Relaxed structures from a DFT study of gaseous Rh(C2H4); name: (ethylene)rhodium

They can include metastable forms and fragments. An ion may have rearranged or come apart. Learned potentials proposed many of the starting structures.

The neutral form of Rh(C2H4) (2 C, 4 H and 1 Rh atoms, doublet), relaxed in ωB97X-D3(BJ):
7
pbc="F F F"
Rh -1.291 -1.25 0.052
C 0.507 -0.338 -0.389
C -0.305 0.533 0.381
H 0.63 -0.165 -1.456
H 1.349 -0.847 0.075
H -0.083 0.694 1.434
H -0.806 1.373 -0.097

The cation of Rh(C2H4) (2 C, 4 H and 1 Rh atoms, charge +1, triplet), relaxed in ωB97X-D3(BJ):
7
pbc="F F F"
Rh -1.334 -1.298 0.057
C 0.558 -0.26 -0.382
C -0.228 0.581 0.368
H 0.594 -0.171 -1.465
H 1.332 -0.863 0.086
H -0.091 0.66 1.443
H -0.83 1.351 -0.107

The anion of Rh(C2H4) (2 C, 4 H and 1 Rh atoms, charge -1, singlet), relaxed in ωB97X-D3(BJ):
7
pbc="F F F"
Rh -1.237 -1.274 0.193
C 0.325 -0.244 -0.602
C -0.164 0.41 0.577
H 0.119 0.189 -1.583
H 1.276 -0.78 -0.566
H -0.738 1.334 0.482
H 0.419 0.365 1.499
